Relaxed structures: Fm-3m SrO(100) on I4/mmm BaO2(001)

5 cells of SrO(100) on 5 of BaO2(001), with [03-1] along [120]; the film is strained by +4.1% and +4.1% in the plane and −1.8% along its normal. The learned potential PET-MAD placed the film on the substrate, for up to three pairs of terminations. DFT then relaxed up to 6 Å on each side of the interface, with the rest of the substrate held and the rest of the film rigid, and the same atoms of each slab alone.

The interface (30 Ba, 95 O and 35 Sr atoms), relaxed in r2SCAN+rVV10:
160
Lattice="3.7904 7.5807 0 -7.5807 3.7904 0 0 0 50.4" pbc="T T F"
O -3.794 3.781 7.092
O -0.004 3.781 7.092
O -3.794 7.572 7.092
O -0.004 7.572 7.092
O 3.787 7.572 7.092
Ba -1.901 1.881 7.851
Ba -5.691 5.672 7.851
Ba -1.901 5.672 7.851
Ba 1.89 5.672 7.851
Ba -1.901 9.462 7.851
O -3.797 3.783 8.586
O -0.006 3.783 8.586
O -3.797 7.573 8.586
O -0.006 7.573 8.586
O 3.784 7.573 8.586
O -1.898 1.896 10.489
O -5.688 5.687 10.489
O -1.898 5.687 10.489
O 1.892 5.687 10.489
O -1.898 9.477 10.489
Ba -3.794 3.784 11.23
Ba -0.003 3.784 11.23
Ba -3.794 7.574 11.23
Ba -0.003 7.574 11.23
Ba 3.787 7.574 11.23
O -1.895 1.895 11.968
O -5.686 5.686 11.968
O -1.895 5.686 11.968
O 1.895 5.686 11.968
O -1.895 9.476 11.968
O 0 0 13.884
O -3.79 3.79 13.884
O 0 3.79 13.884
O -3.79 7.581 13.884
O 0 7.581 13.884
Ba -1.895 1.895 14.629
Ba -5.686 5.686 14.629
Ba -1.895 5.686 14.629
Ba 1.895 5.686 14.629
Ba -1.895 9.476 14.629
O 0 0 15.374
O -3.79 3.79 15.374
O 0 3.79 15.374
O -3.79 7.581 15.374
O 0 7.581 15.374
O -1.895 1.895 17.291
O -5.686 5.686 17.291
O -1.895 5.686 17.291
O 1.895 5.686 17.291
O -1.895 9.476 17.291
Ba 0 0 18.035
Ba -3.79 3.79 18.035
Ba 0 3.79 18.035
Ba -3.79 7.581 18.035
Ba 0 7.581 18.035
O -1.895 1.895 18.78
O -5.686 5.686 18.78
O -1.895 5.686 18.78
O 1.895 5.686 18.78
O -1.895 9.476 18.78
O 0 0 20.697
O -3.79 3.79 20.697
O 0 3.79 20.697
O -3.79 7.581 20.697
O 0 7.581 20.697
Ba 1.896 5.686 21.401
Ba -1.907 1.912 21.455
Ba -5.674 5.665 21.454
Ba -1.914 5.673 21.453
Ba -1.876 9.487 21.456
O -3.789 3.792 22.183
O 0.023 3.8 22.176
O -3.799 7.603 22.176
O 0.009 7.558 22.176
O 3.769 7.573 22.176
O -1.899 1.973 24.111
O -5.682 5.612 24.112
O -1.968 5.685 24.113
O 1.899 5.69 24.103
O -1.817 9.482 24.111
Ba -0.039 0.019 24.79
Ba 0.043 3.774 24.779
Ba -0.018 7.541 24.788
Ba -3.773 7.622 24.782
Ba -3.785 3.793 25.047
O -1.856 1.889 25.608
O -5.72 5.699 25.608
O -1.883 5.725 25.608
O 1.899 5.688 25.583
O -1.903 9.442 25.608
O -3.764 3.811 28.083
Sr 1.925 5.709 28.143
O -1.338 0.744 28.248
Sr -1.139 3.321 28.191
Sr -6.384 4.319 28.188
O -0.689 6.234 28.246
Sr -3.263 6.441 28.19
Sr -0.47 8.775 28.19
O 1.405 3.098 28.251
O -3.044 8.976 28.252
O -1.145 3.43 30.641
O -6.376 4.204 30.644
O -3.373 6.431 30.643
O -0.357 8.781 30.642
Sr -1.494 0.761 30.668
Sr -3.761 3.817 30.668
O 1.924 5.712 30.677
Sr -0.704 6.084 30.668
Sr -6.025 6.873 30.67
Sr -3.026 9.134 30.669
O -1.486 0.785 33.191
Sr -1.107 3.439 33.191
O -3.76 3.818 33.191
Sr -6.413 4.197 33.191
Sr 1.926 5.713 33.191
O -0.728 6.092 33.191
Sr -3.381 6.471 33.191
O -6.034 6.85 33.191
Sr -0.349 8.745 33.191
O -3.002 9.124 33.191
Sr -1.486 0.785 35.718
O -1.107 3.439 35.718
Sr -3.76 3.818 35.718
O -6.413 4.197 35.718
O 1.926 5.713 35.718
Sr -0.728 6.092 35.718
O -3.381 6.471 35.718
Sr -6.034 6.85 35.718
O -0.349 8.745 35.718
Sr -3.002 9.124 35.718
O -1.486 0.785 38.245
Sr -1.107 3.439 38.245
O -3.76 3.818 38.245
Sr -6.413 4.197 38.245
Sr 1.926 5.713 38.245
O -0.728 6.092 38.245
Sr -3.381 6.471 38.245
O -6.034 6.85 38.245
Sr -0.349 8.745 38.245
O -3.002 9.124 38.245
Sr -1.483 0.788 40.776
O -1.113 3.434 40.783
Sr -3.757 3.82 40.776
O -6.42 4.192 40.783
O 1.919 5.708 40.783
Sr -0.725 6.094 40.776
O -3.387 6.466 40.783
Sr -6.031 6.852 40.776
O -0.355 8.741 40.783
Sr -2.999 9.127 40.776
O -1.488 0.774 43.213
O -3.762 3.806 43.213
O -0.73 6.08 43.213
O -6.036 6.838 43.213
O -3.004 9.112 43.213
Sr -1.109 3.437 43.263
Sr -6.415 4.195 43.263
Sr 1.923 5.711 43.263
Sr -3.383 6.469 43.263
Sr -0.351 8.743 43.263

The strained slab of Fm-3m SrO(100) alone (35 O and 35 Sr atoms), relaxed in r2SCAN+rVV10:
70
Lattice="3.7904 7.5807 0 -7.5807 3.7904 0 0 0 28.8" pbc="T T F"
O -1.478 0.778 6.914
Sr -1.106 3.446 6.866
O -3.751 3.809 6.914
Sr -6.411 4.205 6.866
Sr 1.928 5.72 6.866
O -0.722 6.085 6.914
Sr -3.375 6.479 6.867
O -6.027 6.843 6.914
Sr -0.346 8.754 6.867
O -2.994 9.117 6.915
O -1.102 3.441 9.328
O -6.408 4.2 9.327
O 1.93 5.717 9.327
O -3.376 6.474 9.328
O -0.344 8.748 9.328
Sr -1.482 0.791 9.352
Sr -3.756 3.825 9.352
Sr -0.722 6.098 9.352
Sr -6.031 6.855 9.351
Sr -2.998 9.13 9.352
O -1.481 0.791 11.875
Sr -1.102 3.444 11.875
O -3.755 3.823 11.875
Sr -6.408 4.202 11.875
Sr 1.931 5.719 11.875
O -0.723 6.098 11.875
Sr -3.376 6.477 11.875
O -6.029 6.856 11.875
Sr -0.344 8.751 11.875
O -2.997 9.13 11.875
Sr -1.481 0.791 14.402
O -1.102 3.444 14.402
Sr -3.755 3.823 14.402
O -6.408 4.202 14.402
O 1.931 5.719 14.402
Sr -0.723 6.098 14.402
O -3.376 6.477 14.402
Sr -6.029 6.856 14.402
O -0.344 8.751 14.402
Sr -2.997 9.13 14.402
O -1.481 0.791 16.928
Sr -1.102 3.444 16.928
O -3.755 3.823 16.928
Sr -6.408 4.202 16.928
Sr 1.931 5.719 16.928
O -0.723 6.098 16.928
Sr -3.376 6.477 16.928
O -6.029 6.856 16.928
Sr -0.344 8.751 16.928
O -2.997 9.13 16.928
Sr -1.478 0.793 19.46
O -1.108 3.44 19.467
Sr -3.752 3.826 19.46
O -6.415 4.198 19.467
O 1.924 5.714 19.467
Sr -0.72 6.1 19.46
O -3.382 6.472 19.467
Sr -6.026 6.858 19.46
O -0.35 8.746 19.467
Sr -2.994 9.132 19.46
O -1.483 0.779 21.897
Sr -1.104 3.442 21.947
O -3.757 3.812 21.897
Sr -6.41 4.2 21.947
Sr 1.928 5.717 21.947
O -0.725 6.086 21.897
Sr -3.378 6.475 21.947
O -6.031 6.844 21.897
Sr -0.346 8.749 21.947
O -2.999 9.118 21.897
